Relaxed crystal structures

Ta2SiTe4 (P-1), relaxed in r2SCAN+rVV10:
{"group": "P-1", "cell": {"a": 6.34, "b": 7.87, "c": 7.551, "alpha": 74.87, "beta": 82.6, "gamma": 89.99}, "sites": [["Ta", "2i", 0.8964, 0.1614, -0.0002], ["Ta", "2i", 0.3962, 0.3388, -0.0004], ["Si", "1d", 0.5, 0, 0], ["Si", "1c", 0, 0.5, 0], ["Te", "2i", 0.1845, 0.045, 0.2611], ["Te", "2i", 0.7354, 0.825, 0.2614], ["Te", "2i", 0.6839, 0.3237, 0.2614], ["Te", "2i", 0.2352, 0.5443, 0.2615]]}

V2SiTe4 (P-1), relaxed in r2SCAN+rVV10:
{"group": "P-1", "cell": {"a": 6.24, "b": 7.647, "c": 7.44, "alpha": 75.02, "beta": 82.64, "gamma": 89.99}, "sites": [["V", "2i", 0.8986, 0.1595, -0.0002], ["V", "2i", 0.3985, 0.3408, -0.0002], ["Si", "1d", 0.5, 0, 0], ["Si", "1c", 0, 0.5, 0], ["Te", "2i", 0.1846, 0.0498, 0.2544], ["Te", "2i", 0.7381, 0.8231, 0.2545], ["Te", "2i", 0.6841, 0.3219, 0.2548], ["Te", "2i", 0.2377, 0.5492, 0.2547]]}

CaRh(OH)Te2 (P3m1), relaxed in r2SCAN+rVV10:
{"group": "P3m1", "cell": {"a": 3.971, "c": 8.506}, "sites": [["Te", "1c", "2/3", "1/3", 0], ["Rh", "1a", 0, 0, 0.1578], ["Te", "1b", "1/3", "2/3", 0.3198], ["Ca", "1c", "2/3", "1/3", 0.606], ["O", "1a", 0, 0, 0.6669], ["H", "1a", 0, 0, 0.7814]]}

CaRh(OH)Te2 (R3m), relaxed in r2SCAN+rVV10:
{"group": "R3m", "cell": {"a": 3.982, "c": 25.067}, "sites": [["Te", "3a", 0, 0, 0.6667], ["Rh", "3a", 0, 0, 0.054], ["Te", "3a", 0, 0, 0.4418], ["Ca", "3a", 0, 0, 0.873], ["O", "3a", 0, 0, 0.2243], ["H", "3a", 0, 0, 0.263]]}

Ta4Si2Te5S3 (P1), relaxed in r2SCAN+rVV10:
{"group": "P1", "cell": {"a": 6.12, "b": 7.729, "c": 7.244, "alpha": 74.6, "beta": 83.28, "gamma": 90.12}, "sites": [["Ta", "1a", 0.894, 0.164, 0], ["Ta", "1a", 0.0985, 0.843, -0.0039], ["Ta", "1a", 0.397, 0.338, -0.0041], ["Ta", "1a", 0.6081, 0.6653, -0.0031], ["Si", "1a", 0.4971, 0.0021, 0.9936], ["Si", "1a", -0.003, 0.502, 0.9919], ["Te", "1a", 0.1852, 0.0454, 0.276], ["Te", "1a", 0.7333, 0.8237, 0.2766], ["Te", "1a", 0.6862, 0.3226, 0.277], ["Te", "1a", 0.2347, 0.5425, 0.2683], ["S", "1a", 0.2482, 0.1612, 0.7764], ["S", "1a", 0.807, 0.9575, 0.7762], ["S", "1a", 0.7536, 0.4496, 0.7773], ["Te", "1a", 0.3149, 0.6792, 0.7182]]}

NaPbLaRh6B7N7Te12 (P3), relaxed in r2SCAN+rVV10:
{"group": "P3", "cell": {"a": 6.706, "c": 18.155}, "sites": [["Te", "3d", 0.3359, -0.0014, 0], ["Rh", "1a", 0, 0, 0.0759], ["Rh", "1b", "1/3", "2/3", 0.0798], ["Rh", "1c", "2/3", "1/3", 0.0775], ["Te", "3d", 0.6748, -0.0028, 0.1572], ["La", "1b", "1/3", "2/3", 0.2822], ["Pb", "1c", "2/3", "1/3", 0.2792], ["Te", "3d", 0.3212, 0.0004, 0.407], ["Rh", "1a", 0, 0, 0.4901], ["Rh", "1b", "1/3", "2/3", 0.4818], ["Rh", "1c", "2/3", "1/3", 0.4845], ["Te", "3d", 0.6536, -0.0019, 0.5631], ["Na", "1a", 0, 0, 0.6714], ["B", "1b", "1/3", "2/3", 0.803], ["B", "3d", 0.1917, 0.2397, 0.8022], ["B", "3d", 0.4769, 0.0955, 0.8015], ["N", "1c", "2/3", "1/3", 0.8014], ["N", "3d", 0.8101, 0.7625, 0.7989], ["N", "3d", 0.5236, 0.9047, 0.8026]]}

NaPbLaIr6B7N7Te12 (P3), relaxed in r2SCAN+rVV10:
{"group": "P3", "cell": {"a": 6.744, "c": 18.054}, "sites": [["Te", "3d", 0.3346, -0.0039, 0], ["Ir", "1a", 0, 0, 0.0756], ["Ir", "1b", "1/3", "2/3", 0.0813], ["Ir", "1c", "2/3", "1/3", 0.0763], ["Te", "3d", 0.676, 0.0008, 0.1559], ["La", "1b", "1/3", "2/3", 0.2802], ["Pb", "1c", "2/3", "1/3", 0.2776], ["Te", "3d", 0.3238, 0.0029, 0.406], ["Ir", "1a", 0, 0, 0.4877], ["Ir", "1b", "1/3", "2/3", 0.4787], ["Ir", "1c", "2/3", "1/3", 0.4831], ["Te", "3d", 0.6542, -0.0035, 0.5607], ["Na", "1a", 0, 0, 0.6693], ["B", "1b", "1/3", "2/3", 0.8015], ["B", "3d", 0.1917, 0.2397, 0.8007], ["B", "3d", 0.4769, 0.0955, 0.8001], ["N", "1c", "2/3", "1/3", 0.7999], ["N", "3d", 0.8101, 0.7625, 0.7975], ["N", "3d", 0.5236, 0.9047, 0.8011]]}

KTlBaPt2Ir4B7N7Te12 (P3), relaxed in r2SCAN+rVV10:
{"group": "P3", "cell": {"a": 6.741, "c": 19.596}, "sites": [["Te", "3d", 0.3347, -0.0072, 0], ["Pt", "1a", 0, 0, 0.0707], ["Ir", "1b", "1/3", "2/3", 0.0761], ["Ir", "1c", "2/3", "1/3", 0.0697], ["Te", "3d", 0.6737, 0.0089, 0.1438], ["Ba", "1b", "1/3", "2/3", 0.2722], ["Tl", "1c", "2/3", "1/3", 0.2699], ["Te", "3d", 0.3238, 0.0041, 0.4043], ["Ir", "1a", 0, 0, 0.4804], ["Ir", "1b", "1/3", "2/3", 0.4714], ["Pt", "1c", "2/3", "1/3", 0.4756], ["Te", "3d", 0.6534, -0.0072, 0.5476], ["K", "1a", 0, 0, 0.6739], ["B", "1b", "1/3", "2/3", 0.8169], ["B", "3d", 0.1911, 0.239, 0.8165], ["B", "3d", 0.4767, 0.0955, 0.8165], ["N", "1c", "2/3", "1/3", 0.8163], ["N", "3d", 0.81, 0.7622, 0.8139], ["N", "3d", 0.5238, 0.9047, 0.8162]]}

CsTlBaPt2Ir4B7N7Te12 (P3), relaxed in r2SCAN+rVV10:
{"group": "P3", "cell": {"a": 6.741, "c": 20.408}, "sites": [["Te", "3d", 0.3349, -0.0073, 0], ["Pt", "1a", 0, 0, 0.0677], ["Ir", "1b", "1/3", "2/3", 0.0731], ["Ir", "1c", "2/3", "1/3", 0.067], ["Te", "3d", 0.6739, 0.009, 0.138], ["Ba", "1b", "1/3", "2/3", 0.2614], ["Tl", "1c", "2/3", "1/3", 0.2594], ["Te", "3d", 0.3234, 0.0042, 0.388], ["Ir", "1a", 0, 0, 0.4614], ["Ir", "1b", "1/3", "2/3", 0.4523], ["Pt", "1c", "2/3", "1/3", 0.4565], ["Te", "3d", 0.6533, -0.0073, 0.5256], ["Cs", "1a", 0, 0, 0.6669], ["B", "1b", "1/3", "2/3", 0.824], ["B", "3d", 0.1907, 0.2386, 0.8238], ["B", "3d", 0.4764, 0.0954, 0.8241], ["N", "1c", "2/3", "1/3", 0.8237], ["N", "3d", 0.8099, 0.7621, 0.8217], ["N", "3d", 0.5239, 0.9047, 0.8232]]}

KNaPbPt2Ir4B7N7Te12 (P3), relaxed in r2SCAN+rVV10:
{"group": "P3", "cell": {"a": 6.736, "c": 19.196}, "sites": [["Te", "3d", 0.3368, 0.0037, 0], ["Pt", "1a", 0, 0, 0.0743], ["Ir", "1b", "1/3", "2/3", 0.0715], ["Ir", "1c", "2/3", "1/3", 0.0749], ["Te", "3d", 0.6648, -0.0016, 0.1474], ["Pb", "1b", "1/3", "2/3", 0.2644], ["Na", "1c", "2/3", "1/3", 0.2673], ["Te", "3d", 0.3273, -0.0013, 0.3882], ["Ir", "1a", 0, 0, 0.4631], ["Ir", "1b", "1/3", "2/3", 0.4612], ["Pt", "1c", "2/3", "1/3", 0.4615], ["Te", "3d", 0.6615, -0.0028, 0.5352], ["K", "1a", 0, 0, 0.6664], ["B", "1b", "1/3", "2/3", 0.813], ["B", "3d", 0.1911, 0.2389, 0.8124], ["B", "3d", 0.4766, 0.0955, 0.8125], ["N", "1c", "2/3", "1/3", 0.8123], ["N", "3d", 0.81, 0.7623, 0.8097], ["N", "3d", 0.5238, 0.9047, 0.8124]]}

KNaPbPt2Ir4B7N7Te12 (P1), relaxed in r2SCAN+rVV10:
{"group": "P1", "cell": {"a": 6.734, "b": 6.736, "c": 19.173, "alpha": 89.86, "beta": 90.1, "gamma": 119.99}, "sites": [["Te", "1a", 0.6667, 0, 0], ["Te", "1a", 0.0014, 0.6664, -0.0004], ["Te", "1a", 0.3343, 0.3333, -0.0012], ["Pt", "1a", -0.0019, -0.0018, 0.0743], ["Ir", "1a", 0.3393, 0.6716, 0.0728], ["Ir", "1a", 0.6699, 0.3291, 0.0727], ["Te", "1a", 0.3432, 0.0002, 0.1488], ["Te", "1a", 0.0033, 0.3375, 0.1471], ["Te", "1a", 0.6639, 0.6599, 0.1469], ["Pb", "1a", 0.6745, 0.0013, 0.265], ["Na", "1a", 0.0077, 0.6723, 0.2658], ["Te", "1a", 0.0078, -0.0019, 0.3864], ["Te", "1a", 0.3416, 0.6612, 0.3863], ["Te", "1a", 0.6778, 0.333, 0.3862], ["Pt", "1a", 0.3434, -0.0042, 0.4604], ["Ir", "1a", 0.0064, 0.3272, 0.46], ["Ir", "1a", 0.6781, 0.6678, 0.4597], ["Te", "1a", 0.678, -0.0039, 0.5338], ["Te", "1a", 0.0064, 0.6574, 0.5331], ["Te", "1a", 0.3463, 0.3357, 0.5342], ["K", "1a", 0.0203, -0.0047, 0.6669], ["B", "1a", 0.349, 0.659, 0.8105], ["B", "1a", 0.2072, 0.2317, 0.8132], ["B", "1a", 0.7765, 0.9446, 0.8128], ["B", "1a", 0.0634, 0.8009, 0.8133], ["B", "1a", 0.4924, 0.0878, 0.8115], ["B", "1a", 0.9203, 0.3737, 0.8116], ["B", "1a", 0.6343, 0.5157, 0.8113], ["N", "1a", 0.6823, 0.3257, 0.8114], ["N", "1a", 0.8253, 0.7546, 0.8107], ["N", "1a", 0.2535, 0.0398, 0.811], ["N", "1a", 0.9682, 0.1827, 0.8109], ["N", "1a", 0.5392, 0.8971, 0.8102], ["N", "1a", 0.111, 0.6112, 0.8105], ["N", "1a", 0.3969, 0.4689, 0.8099]]}

NaLiPbPt2Ir4B7N7Te12 (P3), relaxed in r2SCAN+rVV10:
{"group": "P3", "cell": {"a": 6.736, "c": 17.623}, "sites": [["Te", "3d", 0.3364, 0.0039, 0], ["Pt", "1a", 0, 0, 0.0812], ["Ir", "1b", "1/3", "2/3", 0.0777], ["Ir", "1c", "2/3", "1/3", 0.0815], ["Te", "3d", 0.6646, -0.0014, 0.1607], ["Pb", "1b", "1/3", "2/3", 0.287], ["Na", "1c", "2/3", "1/3", 0.2911], ["Te", "3d", 0.327, -0.0009, 0.4232], ["Ir", "1a", 0, 0, 0.5052], ["Ir", "1b", "1/3", "2/3", 0.5021], ["Pt", "1c", "2/3", "1/3", 0.5028], ["Te", "3d", 0.6589, -0.0033, 0.5836], ["Li", "1a", 0, 0, 0.673], ["B", "1b", "1/3", "2/3", 0.798], ["B", "3d", 0.1919, 0.2399, 0.7955], ["B", "3d", 0.4768, 0.0955, 0.795], ["N", "1c", "2/3", "1/3", 0.7947], ["N", "3d", 0.8102, 0.7628, 0.7918], ["N", "3d", 0.5234, 0.9048, 0.7975]]}

Na2TlPt3Ir3B7N7Te12 (P3), relaxed in r2SCAN+rVV10:
{"group": "P3", "cell": {"a": 6.732, "c": 18.544}, "sites": [["Te", "3d", 0.3323, -0.0027, 0], ["Pt", "1a", 0, 0, 0.0774], ["Pt", "1b", "1/3", "2/3", 0.0787], ["Ir", "1c", "2/3", "1/3", 0.0743], ["Te", "3d", 0.6703, 0.0087, 0.1539], ["Tl", "1b", "1/3", "2/3", 0.2904], ["Na", "1c", "2/3", "1/3", 0.2921], ["Te", "3d", 0.3282, 0.0045, 0.4187], ["Ir", "1a", 0, 0, 0.4971], ["Pt", "1b", "1/3", "2/3", 0.4934], ["Ir", "1c", "2/3", "1/3", 0.4937], ["Te", "3d", 0.6603, 0.0021, 0.5709], ["Na", "1a", 0, 0, 0.6766], ["B", "1b", "1/3", "2/3", 0.8062], ["B", "3d", 0.1917, 0.2397, 0.8055], ["B", "3d", 0.4769, 0.0955, 0.8047], ["N", "1c", "2/3", "1/3", 0.8048], ["N", "3d", 0.8101, 0.7624, 0.8025], ["N", "3d", 0.5236, 0.9047, 0.8059]]}

Rb2TlPt3Ir3B7N7Te12 (P3), relaxed in r2SCAN+rVV10:
{"group": "P3", "cell": {"a": 6.734, "c": 20.367}, "sites": [["Te", "3d", 0.3396, 0.0058, 0], ["Pt", "1a", 0, 0, 0.0689], ["Pt", "1b", "1/3", "2/3", 0.0693], ["Ir", "1c", "2/3", "1/3", 0.0721], ["Te", "3d", 0.6674, -0.0036, 0.1398], ["Tl", "1b", "1/3", "2/3", 0.2839], ["Rb", "1c", "2/3", "1/3", 0.2743], ["Te", "3d", 0.3227, -0.0039, 0.4061], ["Ir", "1a", 0, 0, 0.4781], ["Pt", "1b", "1/3", "2/3", 0.4756], ["Ir", "1c", "2/3", "1/3", 0.4712], ["Te", "3d", 0.6632, 0.0079, 0.5442], ["Rb", "1a", 0, 0, 0.6747], ["B", "1b", "1/3", "2/3", 0.8231], ["B", "3d", 0.1909, 0.2387, 0.8228], ["B", "3d", 0.4766, 0.0954, 0.8229], ["N", "1c", "2/3", "1/3", 0.8228], ["N", "3d", 0.8099, 0.7622, 0.8207], ["N", "3d", 0.5239, 0.9047, 0.8225]]}

Rb2TlPt3Ir3B7N7Te12 (P3), relaxed in r2SCAN+rVV10:
{"group": "P3", "cell": {"a": 6.74, "c": 18.476}, "sites": [["Te", "3d", 0.3349, 0.0021, 0], ["Pt", "1a", 0, 0, 0.0778], ["Pt", "1b", "1/3", "2/3", 0.0771], ["Ir", "1c", "2/3", "1/3", 0.0769], ["Te", "3d", 0.6642, 0.0007, 0.1541], ["Tl", "1b", "1/3", "2/3", 0.3302], ["Rb", "1c", "2/3", "1/3", 0.3063], ["Rb", "1a", 0, 0, 0.3056], ["Te", "3d", 0.3334, 0.0024, 0.4562], ["Ir", "1a", 0, 0, 0.5316], ["Pt", "1b", "1/3", "2/3", 0.5336], ["Ir", "1c", "2/3", "1/3", 0.5317], ["Te", "3d", 0.6715, 0.0046, 0.6091], ["B", "1b", "1/3", "2/3", 0.8069], ["B", "3d", 0.1905, 0.2382, 0.8047], ["B", "3d", 0.4761, 0.0951, 0.8054], ["N", "1c", "2/3", "1/3", 0.8055], ["N", "3d", 0.8096, 0.762, 0.8042], ["N", "3d", 0.5238, 0.9047, 0.8068]]}
